Relaxed structures: AgGaGeSe4

One point defect at a time was put into AgGaGeSe4: Ga vacancy; Ag vacancy. The perfect cell has 56 atoms. Its lattice was held, and the atoms relaxed.

AgGaGeSe4 (I-4), relaxed in r2SCAN+D3(BJ):
{"group": "I-4", "cell": {"a": 5.77, "c": 10.443}, "sites": [["Ag", "2a", 0, 0, 0], ["Ga", "2c", 0, 0.5, 0.25], ["Ge", "2b", 0, 0, 0.5], ["Se", "8g", 0.2211, 0.2402, 0.6381]]}

A neutral Ga vacancy in AgGaGeSe4 (I-4), 56-atom cell, spin-polarized, relaxed in r2SCAN:
{"group": "C2", "cell": {"a": 16.498, "b": 20.982, "c": 11.666, "beta": 135.0}, "sites": [["Ag", "4c", 0.0042, 0.0003, 0.2507], ["Ag", "4c", 0.0066, 0.4975, 0.2535], ["Ag", "4c", 0.2449, 0.7496, 0.2445], ["Ag", "4c", 0.2477, 0.7506, 0.7457], ["Ga", "2a", 0, 0.3776, 0], ["Ga", "2a", 0, 0.8721, 0], ["Ga", "2b", 0, 0.3737, 0.5], ["Ga", "4c", 0.2429, 0.1225, 0.9924], ["Ga", "4c", 0.2466, 0.6292, 0.5056], ["Ge", "4c", 0.0012, 0.2514, 0.7521], ["Ge", "4c", 0.0026, 0.7477, 0.7477], ["Ge", "4c", 0.2357, 0.0032, 0.7249], ["Ge", "4c", 0.2495, 0.4978, 0.7488], ["Se", "4c", 0.0764, 0.9394, 0.646], ["Se", "4c", 0.0865, 0.8114, 0.479], ["Se", "4c", 0.109, 0.1838, 0.2359], ["Se", "4c", 0.1098, 0.6806, 0.2441], ["Se", "4c", 0.111, 0.1827, 0.7423], ["Se", "4c", 0.1178, 0.8185, 0.9761], ["Se", "4c", 0.1189, 0.3205, 0.9822], ["Se", "4c", 0.1192, 0.6772, 0.7539], ["Se", "4c", 0.1192, 0.3176, 0.4814], ["Se", "4c", 0.128, 0.065, 0.0182], ["Se", "4c", 0.1302, 0.5675, 0.5208], ["Se", "4c", 0.1314, 0.0764, 0.5087], ["Se", "4c", 0.1363, 0.431, 0.7552], ["Se", "4c", 0.1394, 0.9283, 0.2579], ["Se", "4c", 0.1436, 0.5612, 0.0286], ["Se", "4c", 0.1473, 0.4299, 0.2639]]}

A neutral Ga vacancy in AgGaGeSe4 (I-4), 56-atom cell, spin-polarized, relaxed in PBEsol:
{"group": "C2", "cell": {"a": 16.074, "b": 21.132, "c": 11.366, "beta": 135.0}, "sites": [["Ag", "4c", 0.001, 0.9991, 0.2523], ["Ag", "4c", 0.005, 0.4982, 0.2532], ["Ag", "4c", 0.2409, 0.7519, 0.734], ["Ag", "4c", 0.2466, 0.7481, 0.2483], ["Ga", "2a", 0, 0.3768, 0], ["Ga", "2a", 0, 0.874, 0], ["Ga", "2b", 0, 0.373, 0.5], ["Ga", "4c", 0.2454, 0.6275, 0.4983], ["Ga", "4c", 0.249, 0.1251, 0.9999], ["Ge", "4c", 0.0002, 0.251, 0.7517], ["Ge", "4c", 0.0039, 0.751, 0.2516], ["Ge", "4c", 0.2337, 0.9998, 0.7292], ["Ge", "4c", 0.2492, 0.4988, 0.7492], ["Se", "4c", 0.0748, 0.9292, 0.6502], ["Se", "4c", 0.1044, 0.6769, 0.2265], ["Se", "4c", 0.1094, 0.1814, 0.7359], ["Se", "4c", 0.1101, 0.6812, 0.7382], ["Se", "4c", 0.1108, 0.1818, 0.2342], ["Se", "4c", 0.1208, 0.8202, 0.4753], ["Se", "4c", 0.1238, 0.5691, 0.5161], ["Se", "4c", 0.1243, 0.0746, 0.5085], ["Se", "4c", 0.1246, 0.0666, 0.0127], ["Se", "4c", 0.1253, 0.3193, 0.9888], ["Se", "4c", 0.1254, 0.8195, 0.9856], ["Se", "4c", 0.1267, 0.3187, 0.4857], ["Se", "4c", 0.1357, 0.563, 0.0236], ["Se", "4c", 0.1383, 0.4298, 0.7633], ["Se", "4c", 0.1422, 0.929, 0.2671], ["Se", "4c", 0.1473, 0.4296, 0.2696]]}

A neutral Ga vacancy in AgGaGeSe4 (I-4), 56-atom cell, spin-polarized, relaxed in r2SCAN+D3(BJ):
{"group": "C2", "cell": {"a": 16.319, "b": 20.886, "c": 11.539, "beta": 135.0}, "sites": [["Ag", "4c", 0.0026, 0.0001, 0.2495], ["Ag", "4c", 0.0068, 0.4975, 0.253], ["Ag", "4c", 0.2443, 0.7498, 0.2437], ["Ag", "4c", 0.2484, 0.7505, 0.746], ["Ga", "2a", 0, 0.3774, 0], ["Ga", "2a", 0, 0.8726, 0], ["Ga", "2b", 0, 0.3736, 0.5], ["Ga", "4c", 0.2438, 0.1225, 0.9932], ["Ga", "4c", 0.2464, 0.6292, 0.5045], ["Ge", "4c", 0.0018, 0.2513, 0.7525], ["Ge", "4c", 0.0025, 0.7482, 0.7482], ["Ge", "4c", 0.2355, 0.0025, 0.7251], ["Ge", "4c", 0.249, 0.4979, 0.7477], ["Se", "4c", 0.077, 0.9376, 0.6479], ["Se", "4c", 0.0896, 0.8127, 0.48], ["Se", "4c", 0.1075, 0.183, 0.2332], ["Se", "4c", 0.1078, 0.68, 0.2394], ["Se", "4c", 0.1106, 0.1821, 0.7398], ["Se", "4c", 0.1176, 0.6771, 0.7506], ["Se", "4c", 0.1199, 0.8198, 0.9767], ["Se", "4c", 0.1209, 0.318, 0.4819], ["Se", "4c", 0.1211, 0.3211, 0.9833], ["Se", "4c", 0.1269, 0.0657, 0.0185], ["Se", "4c", 0.128, 0.5682, 0.5192], ["Se", "4c", 0.1296, 0.0766, 0.5085], ["Se", "4c", 0.1373, 0.4306, 0.758], ["Se", "4c", 0.1405, 0.928, 0.2614], ["Se", "4c", 0.1411, 0.5617, 0.028], ["Se", "4c", 0.1487, 0.4288, 0.2673]]}

A neutral Ag vacancy in AgGaGeSe4 (I-4), 56-atom cell, relaxed in r2SCAN:
{"group": "I-4", "cell": {"a": 11.666, "c": 20.982}, "sites": [["Ag", "2b", 0, 0, 0.5], ["Ag", "4f", 0, 0.5, 0.5002], ["Ag", "8g", 0.2485, 0.2493, 0.2496], ["Ga", "8g", 0.0016, 0.7507, 0.6251], ["Ga", "8g", 0.0024, 0.7508, 0.122], ["Ge", "2c", 0, 0.5, 0.25], ["Ge", "2d", 0, 0.5, 0.75], ["Ge", "4e", 0, 0, 0.2486], ["Ge", "8g", 0.2483, 0.7515, 0.0009], ["Se", "8g", 0.1117, 0.3803, 0.8182], ["Se", "8g", 0.1124, 0.8828, 0.3175], ["Se", "8g", 0.1125, 0.382, 0.3186], ["Se", "8g", 0.1129, 0.8826, 0.8195], ["Se", "8g", 0.1271, 0.871, 0.0603], ["Se", "8g", 0.131, 0.6395, 0.4318], ["Se", "8g", 0.131, 0.1394, 0.4314], ["Se", "8g", 0.1336, 0.6365, 0.9314]]}

A neutral Ag vacancy in AgGaGeSe4 (I-4), 56-atom cell, relaxed in PBEsol:
{"group": "I-4", "cell": {"a": 11.366, "c": 21.132}, "sites": [["Ag", "2b", 0, 0, 0.5], ["Ag", "4f", 0, 0.5, 0.0004], ["Ag", "8g", 0.2489, 0.2497, 0.2498], ["Ga", "8g", 0.0023, 0.75, 0.6251], ["Ga", "8g", 0.0027, 0.7501, 0.1221], ["Ge", "2c", 0, 0.5, 0.25], ["Ge", "2d", 0, 0.5, 0.75], ["Ge", "4e", 0, 0, 0.2485], ["Ge", "8g", 0.2484, 0.2484, 0.9994], ["Se", "8g", 0.1084, 0.3731, 0.8195], ["Se", "8g", 0.1095, 0.375, 0.32], ["Se", "8g", 0.1104, 0.8771, 0.3188], ["Se", "8g", 0.1113, 0.8764, 0.8207], ["Se", "8g", 0.1227, 0.1265, 0.9399], ["Se", "8g", 0.1242, 0.6424, 0.4303], ["Se", "8g", 0.125, 0.142, 0.4303], ["Se", "8g", 0.1267, 0.6386, 0.9302]]}

A neutral Ag vacancy in AgGaGeSe4 (I-4), 56-atom cell, relaxed in r2SCAN+D3(BJ):
{"group": "I-4", "cell": {"a": 11.539, "c": 20.886}, "sites": [["Ag", "2b", 0, 0, 0.5], ["Ag", "4f", 0, 0.5, 0.0003], ["Ag", "8g", 0.2487, 0.2495, 0.2494], ["Ga", "8g", 0.002, 0.7504, 0.625], ["Ga", "8g", 0.0023, 0.7512, 0.122], ["Ge", "2c", 0, 0.5, 0.25], ["Ge", "2d", 0, 0.5, 0.75], ["Ge", "4e", 0, 0, 0.2487], ["Ge", "8g", 0.2479, 0.752, 0.0006], ["Se", "8g", 0.1102, 0.3779, 0.8188], ["Se", "8g", 0.1111, 0.8811, 0.3184], ["Se", "8g", 0.1114, 0.8804, 0.8201], ["Se", "8g", 0.1116, 0.38, 0.3192], ["Se", "8g", 0.1261, 0.1265, 0.9402], ["Se", "8g", 0.129, 0.6409, 0.4308], ["Se", "8g", 0.1296, 0.1412, 0.4309], ["Se", "8g", 0.1311, 0.6375, 0.9307]]}
